Relaxed point defects in FeNi3Ge4 (Pm)

Each is one defect in a periodic cell, named by the atoms that it adds and removes. Nearby atoms may have rearranged, and its site needn't be the most stable one. Unless it was free, the lattice is the bulk crystal's, which may come from another functional.

One Ge vacancy (Fe12Ge47Ni36, net moment 1.6 μB), relaxed in r2SCAN:
95
Lattice="10.7682 0 0.0132 -5.3841 -10.0989 -0.0066 -0.0143 0 -11.7942" pbc="T T T"
Ge -3.73 -8.413 -11.301
Ge 1.637 -8.432 -11.308
Ge 1.64 -5.062 -11.312
Ge 7.025 -5.037 -11.305
Ge 1.654 -1.686 -11.294
Ge 7.021 -1.667 -11.302
Fe 0.01 -6.748 -10.668
Fe 5.399 -6.734 -10.659
Fe 0.015 -3.365 -10.665
Fe 5.394 -3.351 -10.661
Fe 0.018 0 -10.665
Fe 5.395 0 -10.645
Ni -2.672 -6.713 -10.009
Ni 2.714 -6.742 -9.993
Ni 2.712 -3.386 -10.002
Ni 8.099 -3.357 -9.986
Ni 2.715 0 -9.966
Ni 8.072 0 -9.946
Ge -1.049 -8.428 -9.256
Ge 4.35 -8.425 -9.292
Ge -1.044 -5.053 -9.307
Ge 4.34 -5.046 -9.3
Ge 9.734 -1.674 -9.285
Ge 4.335 -1.67 -9.25
Ge 1.024 -6.732 -8.388
Ge 6.396 -6.718 -8.377
Ge 1.012 -3.381 -8.384
Ge 6.408 -3.367 -8.381
Ge 1.029 0 -8.37
Ge 6.351 0 -8.307
Ni -2.788 -8.39 -7.717
Ni 2.666 -8.426 -7.689
Ni 8.04 -5.058 -7.678
Ni 2.656 -5.041 -7.684
Ni 2.596 -1.709 -7.71
Ni 8.05 -1.673 -7.682
Ni -0.011 -8.379 -7.022
Ni 5.383 -8.418 -7.006
Ni -0.023 -5.072 -7.021
Ni 5.361 -5.027 -7.014
Ni -0.001 -1.681 -7.013
Ni 5.373 -1.72 -7.015
Ge -1.672 -6.794 -6.39
Ge 3.733 -6.735 -6.378
Ge -1.651 -3.364 -6.385
Ge 3.712 -3.305 -6.384
Ge 9.124 0 -6.356
Ge -3.628 -8.484 -5.45
Ge 1.662 -8.418 -5.416
Ge 1.674 -5.051 -5.412
Ge 7.058 -5.048 -5.406
Ge 7.046 -1.681 -5.409
Ge 1.756 -1.615 -5.443
Fe 5.294 0 -4.967
Fe 5.442 -6.763 -4.783
Fe 0.021 -6.732 -4.784
Fe 5.405 -3.367 -4.777
Fe 0.058 -3.336 -4.789
Fe 0.052 0 -4.767
Ni -2.665 -6.725 -4.096
Ni 2.727 -6.744 -4.09
Ni 2.719 -3.374 -4.089
Ni 8.111 -3.355 -4.083
Ni 8.099 0 -4.081
Ni 2.695 0 -4.006
Ge -1.064 -8.43 -3.441
Ge 4.358 -8.423 -3.399
Ge 4.351 -5.061 -3.418
Ge -1.034 -5.038 -3.424
Ge 4.32 -1.669 -3.435
Ge 9.742 -1.676 -3.392
Ge 1.007 -6.739 -2.503
Ge 6.406 -6.735 -2.481
Ge 1.021 -3.364 -2.488
Ge 6.391 -3.36 -2.496
Ge 1 0 -2.451
Ge 6.386 0 -2.509
Ni -2.726 -8.414 -1.784
Ni 2.655 -8.419 -1.797
Ni 2.659 -5.064 -1.798
Ni 8.043 -5.034 -1.792
Ni 2.659 -1.685 -1.777
Ni 8.039 -1.68 -1.79
Ni -0.019 -8.427 -1.157
Ni 5.365 -1.672 -1.15
Ni 5.368 -8.407 -1.111
Ni -0.015 -5.052 -1.143
Ni 5.369 -5.047 -1.136
Ni -0.016 -1.692 -1.118
Ge -1.658 -6.73 -0.485
Ge 3.727 -6.734 -0.472
Ge -1.657 -3.365 -0.478
Ge 3.726 -3.369 -0.478
Ge 3.726 0 -0.456
Ge 9.105 0 -0.452
